Relaxed structures: I4/mmm ZrAl3(001) on I4/mmm TiAl3(001)

9 cells of ZrAl3(001) on 10 of TiAl3(001), with [100] along [130]; the film is strained by +0.7% and +0.7% in the plane and −0.4% along its normal. The learned potential PET-MAD placed the film on the substrate, for up to three pairs of terminations. DFT then relaxed up to 6 Å on each side of the interface, with the rest of the substrate held and the rest of the film rigid, and the same atoms of each slab alone.

The interface (Al198Ti30Zr36), relaxed in r2SCAN+rVV10:
264
Lattice="3.8156 11.4469 0 -11.4469 3.8156 0 0 0 40.96" pbc="T T F"
Al -7.633 3.811 6.59
Al -3.818 3.811 6.59
Al -0.002 3.811 6.59
Al -7.633 7.627 6.59
Al -3.818 7.626 6.59
Al -0.002 7.627 6.59
Al -7.633 11.442 6.59
Al -3.818 11.442 6.59
Al -0.002 11.442 6.59
Al 3.814 11.442 6.59
Ti -1.91 1.902 6.694
Ti -9.541 5.718 6.694
Ti -5.726 5.718 6.694
Ti -1.91 5.718 6.694
Ti 1.906 5.718 6.694
Ti -5.726 9.534 6.694
Ti -1.91 9.534 6.694
Ti 1.906 9.534 6.694
Ti -5.726 13.349 6.694
Ti -1.91 13.349 6.694
Al -3.817 1.909 8.74
Al -0.001 1.909 8.74
Al -9.543 3.814 8.739
Al -5.727 3.814 8.739
Al -1.911 3.814 8.739
Al -7.633 5.724 8.74
Al -3.817 5.724 8.74
Al -0.001 5.724 8.74
Al -9.543 7.63 8.739
Al -5.727 7.63 8.739
Al -1.911 7.63 8.739
Al 1.904 7.63 8.739
Al -7.633 9.54 8.74
Al -3.817 9.54 8.74
Al -0.001 9.54 8.74
Al -5.727 11.445 8.739
Al -1.912 11.445 8.739
Al 1.904 11.445 8.739
Al -7.633 13.356 8.74
Al -3.817 13.356 8.74
Ti 0 0 10.941
Al -5.725 1.908 10.878
Al -1.909 1.908 10.878
Ti -7.632 3.815 10.941
Ti -3.816 3.816 10.941
Ti 0 3.816 10.941
Al -9.54 5.723 10.878
Al -5.725 5.723 10.878
Al -1.909 5.723 10.878
Al 1.906 5.723 10.878
Ti -7.632 7.631 10.941
Ti -3.816 7.631 10.941
Ti 0 7.631 10.941
Al -5.725 9.539 10.878
Al -1.909 9.539 10.878
Al 1.906 9.539 10.878
Ti -7.632 11.447 10.941
Ti -3.816 11.447 10.941
Ti 0 11.447 10.941
Al -5.725 13.355 10.878
Al -9.549 3.802 13.048
Al -5.713 3.826 13.04
Al -7.631 5.724 13.014
Al -9.545 7.618 13.044
Al 1.928 7.634 13.048
Al -3.824 1.917 13.062
Al -0.017 1.895 13.054
Al -1.905 3.813 13.072
Al -3.799 5.735 13.05
Al 0.012 5.711 13.06
Al -5.714 7.645 13.051
Al -1.897 7.629 13.053
Al -7.63 9.55 13.066
Al -3.816 9.544 13.072
Al -0.003 9.538 13.053
Al -5.722 11.446 13.089
Al -1.927 11.445 13.052
Al 1.896 11.446 13.056
Al -7.631 13.347 13.068
Al -3.816 13.342 13.06
Al -7.606 3.819 15.047
Ti -9.58 5.657 15.135
Ti -5.682 5.78 15.132
Al -7.654 7.623 15.066
Al -3.783 7.625 15.136
Al 0.043 7.611 15.088
Al 3.779 11.445 15.134
Al -0.046 11.465 15.104
Ti -1.963 1.914 15.212
Ti -5.735 1.956 15.182
Al 0.003 3.764 15.179
Al -3.804 3.859 15.172
Ti -1.84 5.707 15.2
Ti -9.512 9.497 15.186
Ti -1.891 9.502 15.226
Ti 1.874 9.572 15.209
Al -3.804 11.429 15.207
Al -7.636 11.472 15.206
Ti -5.747 9.533 15.335
Ti -5.696 13.362 15.31
Al -7.639 5.709 16.887
Al 1.9 7.746 17.141
Al -1.721 7.486 17.165
Al -1.891 11.381 17.16
Al 1.7 11.54 17.211
Al -0.112 1.766 17.311
Al -3.993 2.05 17.313
Al -9.412 3.893 17.283
Al -5.681 4.1 17.287
Al 0.222 5.595 17.3
Al -3.703 5.82 17.267
Al -9.569 7.341 17.289
Al -5.877 7.522 17.301
Al -3.817 9.343 17.314
Al -7.867 9.536 17.309
Al -3.579 13.399 17.261
Al -7.634 13.538 17.284
Al -1.879 3.824 17.37
Al -0.03 9.53 17.389
Al -5.696 11.464 17.364
Al -2.308 1.883 19.512
Al -1.349 5.778 19.529
Zr -6.092 9.508 19.514
Al -3.638 10.986 19.483
Al -7.645 11.95 19.493
Zr -5.202 13.402 19.539
Zr -7.518 5.721 19.602
Al -6.336 3.066 19.681
Zr 0.098 3.36 19.675
Zr -3.776 4.274 19.668
Al -4.907 6.903 19.715
Zr 1.235 6.99 19.72
Al -8.754 8.33 19.694
Zr -2.442 8.375 19.701
Zr 2.685 10.793 19.735
Zr -1.002 12.032 19.723
Al -10.136 4.582 19.756
Al 0.137 9.533 20.021
Al -5.629 11.451 21.639
Al -0.533 1.316 21.729
Al -4.353 2.518 21.741
Al -8.184 3.811 21.676
Al -1.82 3.826 21.714
Al -5.643 5.066 21.701
Al 0.726 5.114 21.744
Al -3.094 6.342 21.709
Al -9.422 6.395 21.709
Al -6.868 7.639 21.672
Al -4.349 8.919 21.698
Al -8.141 10.172 21.677
Al -3.107 12.711 21.676
Al -6.898 13.996 21.722
Al -0.593 7.596 21.768
Al 2.064 8.862 21.758
Al -1.838 10.22 21.762
Al 0.794 11.486 21.785
Zr 0.109 3.193 23.744
Zr -3.729 4.452 23.74
Zr -7.53 5.728 23.737
Zr -2.463 8.274 23.749
Zr -6.253 9.546 23.723
Zr -4.993 13.352 23.725
Zr 1.377 6.991 23.754
Zr 2.663 10.812 23.759
Zr -1.177 12.094 23.76
Al -2.437 1.918 23.898
Al -6.27 3.183 23.868
Al -10.066 4.462 23.863
Al -1.183 5.724 23.894
Al -4.997 6.997 23.852
Al -8.791 8.273 23.868
Al 0.1 9.543 23.881
Al -3.724 10.82 23.873
Al -7.521 12.078 23.881
Al -0.536 1.275 25.988
Al -4.351 2.547 25.988
Al -8.167 3.819 25.988
Al -1.808 3.821 25.988
Al -5.623 5.093 25.988
Al 0.736 5.091 25.988
Al -9.439 6.365 25.988
Al -3.079 6.362 25.988
Al -6.895 7.634 25.988
Al -0.536 7.636 25.988
Al -4.352 8.908 25.988
Al 2.008 8.906 25.988
Al -8.167 10.18 25.988
Al -1.808 10.178 25.988
Al -5.623 11.45 25.988
Al 0.736 11.452 25.988
Al -3.08 12.724 25.988
Al -6.895 13.996 25.988
Al 0.098 3.183 28.119
Al -3.718 4.455 28.119
Al -7.533 5.727 28.119
Al 1.37 6.999 28.119
Al -2.446 8.271 28.119
Al -6.262 9.543 28.119
Al 2.642 10.815 28.119
Al -1.174 12.086 28.119
Al -4.99 13.358 28.119
Zr -2.446 1.912 28.237
Zr -6.261 3.183 28.237
Zr -10.077 4.455 28.237
Zr -1.174 5.727 28.237
Zr -4.99 6.999 28.237
Zr -8.805 8.271 28.237
Zr 0.098 9.543 28.237
Zr -3.718 10.815 28.237
Zr -7.533 12.087 28.237
Al -0.541 1.274 30.243
Al -4.357 2.546 30.243
Al -8.172 3.818 30.243
Al -1.811 3.819 30.244
Al -5.627 5.091 30.244
Al 0.731 5.09 30.243
Al -9.443 6.363 30.244
Al -3.085 6.361 30.243
Al -6.9 7.633 30.243
Al -0.54 7.635 30.244
Al -4.355 8.907 30.244
Al 2.003 8.905 30.243
Al -8.171 10.178 30.244
Al -1.813 10.177 30.243
Al -5.629 11.449 30.243
Al 0.732 11.45 30.244
Al -3.083 12.722 30.244
Al -6.899 13.994 30.244
Zr -2.448 1.911 32.267
Zr -6.264 3.183 32.267
Zr -10.08 4.455 32.267
Zr -1.177 5.726 32.267
Zr -4.992 6.998 32.267
Zr -8.808 8.27 32.267
Zr 0.095 9.542 32.267
Zr -3.72 10.814 32.267
Zr -7.536 12.086 32.267
Al 0.094 3.183 32.37
Al -3.722 4.455 32.37
Al -7.538 5.727 32.37
Al 1.366 6.999 32.37
Al -2.45 8.271 32.37
Al -6.266 9.543 32.37
Al 2.638 10.815 32.37
Al -1.178 12.086 32.37
Al -4.994 13.358 32.37
Al -0.544 1.275 34.456
Al -4.36 2.547 34.456
Al -8.175 3.819 34.456
Al -1.81 3.818 34.455
Al -5.626 5.09 34.455
Al 0.728 5.091 34.456
Al -9.442 6.362 34.455
Al -3.088 6.363 34.456
Al -6.904 7.635 34.456
Al -0.539 7.634 34.455
Al -4.354 8.906 34.455
Al 2 8.907 34.456
Al -8.17 10.178 34.455
Al -1.816 10.178 34.456
Al 0.733 11.45 34.455
Al -5.632 11.45 34.456
Al -3.082 12.722 34.455
Al -6.898 13.993 34.455
